Relaxed point defects in Hf10Ta6C15 (Im-3m)

Each is one defect in a periodic cell, named by the atoms that it adds and removes. Nearby atoms may have rearranged, and its site needn't be the most stable one. Unless it was free, the lattice is the bulk crystal's, which may come from another functional.

Cu in place of one Hf atom (C30CuHf19Ta12), relaxed in PBEsol:
62
Lattice="0 0 -9.0687 0 9.0687 0 9.0687 0 0" pbc="T T T"
Cu 2.402 0.187 -8.88
Hf 4.537 4.535 -6.894
C 6.779 0 -6.785
C 4.531 2.245 -6.825
C 0.011 2.282 -6.787
Hf 2.273 2.256 -6.814
Hf 6.801 2.263 -6.807
Ta 0.008 4.536 -6.807
C 2.257 4.535 -6.812
C 6.822 4.535 -6.821
C 0.013 6.789 -6.792
Hf 2.275 6.82 -6.827
C 4.53 6.825 -6.827
Hf 6.802 6.807 -6.809
Ta 4.519 9.067 -6.84
Hf 0.019 0.001 -6.734
C 2.281 0 -6.743
C 0.003 0 -4.537
Ta 2.273 0.001 -4.548
C 4.534 0 -4.538
Ta 6.813 -0.001 -4.532
Hf 4.537 2.176 -4.534
C 6.822 2.248 -4.534
Ta 0.008 2.263 -4.534
C 2.257 2.258 -4.535
C 0.007 4.535 -4.535
Hf 2.19 4.536 -4.534
Hf 6.893 4.535 -4.534
Ta 0.011 6.807 -4.536
C 2.257 6.811 -4.538
C 6.822 6.82 -4.535
Hf 4.535 6.892 -4.536
C 6.781 -0.001 -2.286
C 0.013 2.278 -2.281
Hf 6.802 2.26 -2.262
Ta 0.011 4.534 -2.262
C 2.257 4.531 -2.258
C 0.014 6.789 -2.281
Hf 6.802 6.808 -2.262
Hf 0.032 9.068 -2.34
C 2.284 9.065 -2.348
Hf 2.275 2.242 -2.25
C 4.53 2.243 -2.245
Hf 4.535 4.534 -2.178
C 6.822 4.534 -2.249
Hf 2.276 6.821 -2.249
C 4.53 6.823 -2.247
Ta 4.506 9.066 -2.23
Hf 6.734 -0.001 -0.002
Ta 4.519 2.229 -0.002
Hf 0.019 2.335 0.001
C 2.281 2.327 -0.001
C 6.779 2.285 -0.001
C 0.003 4.532 -0.001
Ta 2.273 4.522 0
C 4.534 4.532 -0.001
Ta 6.813 4.538 -0.002
Hf 0.032 6.73 -0.002
C 2.284 6.722 -0.004
Ta 4.506 6.84 -0.004
C 6.781 6.784 -0.001
C 4.521 9.066 -0.003

Cu in place of one Ta atom (C30CuHf20Ta11), relaxed in PBEsol:
62
Lattice="0 0 -9.0687 0 9.0687 0 9.0687 0 0" pbc="T T T"
Hf 4.53 4.534 -6.881
C 2.305 0 -6.842
Ta 4.539 0 -6.811
C 6.795 0 -6.784
Hf 2.267 2.242 -6.777
C 4.529 2.248 -6.819
C 0.006 2.284 -6.782
Hf 6.802 2.262 -6.796
Ta 0.004 4.534 -6.798
C 2.249 4.534 -6.827
C 6.814 4.534 -6.821
C 0.006 6.784 -6.782
Hf 2.267 6.826 -6.777
C 4.529 6.821 -6.819
Hf 6.802 6.807 -6.796
Hf 0.031 0 -6.683
Cu 2.267 0 -4.534
C 4.59 0 -4.534
Ta 6.802 0 -4.534
C 9.013 0 -4.534
Hf 4.503 2.149 -4.534
C 6.808 2.25 -4.534
C 2.229 2.307 -4.534
Ta 9.064 2.277 -4.534
Hf 2.178 4.534 -4.534
Hf 6.875 4.534 -4.534
C 9.062 4.534 -4.534
C 2.229 6.761 -4.534
C 6.808 6.819 -4.534
Ta 9.064 6.792 -4.534
Hf 4.503 6.92 -4.534
Hf 0.031 0 -2.385
Ta 4.539 0 -2.258
C 6.795 0 -2.285
Hf 2.267 2.242 -2.292
C 4.529 2.248 -2.25
C 0.006 2.284 -2.287
Hf 6.802 2.262 -2.272
Ta 0.004 4.534 -2.271
C 0.006 6.784 -2.287
Hf 2.267 6.826 -2.292
C 4.529 6.821 -2.25
Hf 6.802 6.807 -2.272
C 2.305 0 -2.227
C 2.249 4.534 -2.242
Hf 4.53 4.534 -2.188
C 6.814 4.534 -2.247
Hf 2.357 0 0
C 4.542 0 0
Hf 6.728 0 0
Hf 0.005 2.346 0
C 2.285 2.293 0
Ta 4.53 2.264 0
C 6.789 2.287 0
C 0 4.534 0
Ta 2.267 4.534 0
C 4.535 4.534 0
Ta 6.802 4.534 0
Hf 0.005 6.723 0
C 2.285 6.776 0
Ta 4.53 6.805 0
C 6.789 6.782 0

Cu in place of one C atom (C29CuHf20Ta12), relaxed in PBEsol:
62
Lattice="0 0 -9.0687 0 9.0687 0 9.0687 0 0" pbc="T T T"
Hf 2.347 0.011 -9.058
Hf 6.722 0.011 -9.058
Ta 2.247 4.535 -9.065
Ta 6.822 4.535 -9.065
Hf 4.534 4.568 -6.893
Cu 0 2.262 -6.806
Hf 2.408 2.262 -6.807
C 4.534 2.256 -6.812
Hf 6.661 2.262 -6.807
C 2.253 4.538 -6.824
C 6.815 4.538 -6.824
Ta 0 4.69 -6.811
C 0 6.774 -6.78
Hf 2.295 6.801 -6.8
C 4.534 6.819 -6.816
Hf 6.773 6.801 -6.8
Ta 4.534 9.031 -6.792
C 2.288 9.063 -6.778
C 6.781 9.063 -6.778
Hf 0 8.913 -6.714
Ta 2.247 0.004 -4.533
Ta 6.822 0.004 -4.533
C 2.253 2.244 -4.53
Hf 4.534 2.176 -4.501
C 6.815 2.244 -4.53
C 0 4.535 -4.534
Hf 2.176 4.523 -4.546
Hf 6.893 4.523 -4.546
Ta 0 6.797 -4.498
C 2.256 6.814 -4.525
C 6.812 6.814 -4.525
Hf 4.534 6.886 -4.526
C 0 9.048 -4.519
C 4.534 9.06 -4.526
Ta 0 2.258 -4.379
C 0 2.289 -2.295
Hf 2.295 2.269 -2.268
C 4.534 2.253 -2.25
Hf 6.773 2.269 -2.268
C 2.256 4.544 -2.255
C 6.812 4.544 -2.255
Ta 0 4.57 -2.272
C 0 6.784 -2.285
Hf 2.277 6.802 -2.266
Hf 6.791 6.802 -2.266
Hf 0 9.045 -2.332
C 2.293 9.061 -2.279
Ta 4.534 9.059 -2.265
C 6.776 9.061 -2.279
Hf 4.534 4.543 -2.183
C 4.534 6.821 -2.248
Hf 0 2.355 -0.156
C 2.288 2.291 -0.006
Ta 4.534 2.277 -0.038
C 6.781 2.291 -0.006
C 0 4.55 -0.02
C 4.534 4.543 -0.008
Hf 0 6.736 -0.023
C 2.293 6.79 -0.008
Ta 4.534 6.804 -0.009
C 6.776 6.79 -0.008
C 4.534 9.066 -0.002
